Relaxed structures from a DFT study of the aqueous oxidation of the Ge-H bond of Ge(GeH3)2(SiH3)-H (a cluster model of SiGe) by H2O2; 3 further explicit waters, one-step oxidation

They can include metastable forms and fragments. Learned potentials proposed many of the starting structures.

The reactants' complex (3 Ge, 18 H, 5 O and 1 Si atoms, singlet), relaxed in B3LYP-D4 in a continuum of water:
27
pbc="F F F"
Si -3.351 0.516 -1.547
Ge -1.343 0.513 -0.252
Ge -0.606 2.799 0.177
Ge -1.711 -0.64 1.866
H -0.245 -0.232 -1.042
O 3.191 -1.529 -1.847
O 1.894 -2.161 -1.884
O 2.512 0.983 -1.148
O 1.455 -2.442 0.808
O 2.058 0.215 1.43
H -3.147 1.195 -2.855
H -3.821 -0.871 -1.811
H -4.423 1.237 -0.81
H 0.487 2.828 1.265
H -0.04 3.454 -1.101
H -1.794 3.653 0.669
H -1.598 -2.172 1.69
H -3.117 -0.323 2.418
H -0.671 -0.202 2.918
H 2.962 -0.576 -1.653
H 1.708 -2.33 -0.925
H 2.307 0.783 -0.198
H 1.65 1.186 -1.544
H 0.549 -2.71 1.039
H 2.028 -3.091 1.247
H 1.266 0.641 1.796
H 1.8 -0.724 1.293

The products' complex (3 Ge, 18 H, 5 O and 1 Si atoms, singlet), relaxed in B3LYP-D4 in a continuum of water:
27
pbc="F F F"
Si -2.939 1.781 0.817
Ge -0.88 1.208 -0.265
Ge 0.144 3.004 -1.573
Ge -1.024 -0.855 -1.579
H -0.193 -0.5 2.02
O 0.246 0.895 1.169
O -0.424 -1.35 2.486
O 2.733 0.536 0.094
O 0.622 -3.269 0.857
O 2.841 -2.16 -0.289
H -3.369 0.665 1.7
H -2.774 3.007 1.639
H -3.989 2.019 -0.207
H 0.331 4.273 -0.716
H 1.528 2.544 -2.08
H -0.736 3.348 -2.791
H -1.875 -0.602 -2.842
H -1.678 -1.996 -0.772
H 0.382 -1.306 -2.019
H 0.206 -2.59 1.449
H -1.393 -1.373 2.496
H 2.647 0.944 -0.782
H 1.17 0.762 0.835
H -0.026 -3.403 0.148
H 2.048 -2.576 0.137
H 2.795 -0.439 -0.077
H 3.605 -2.567 0.147
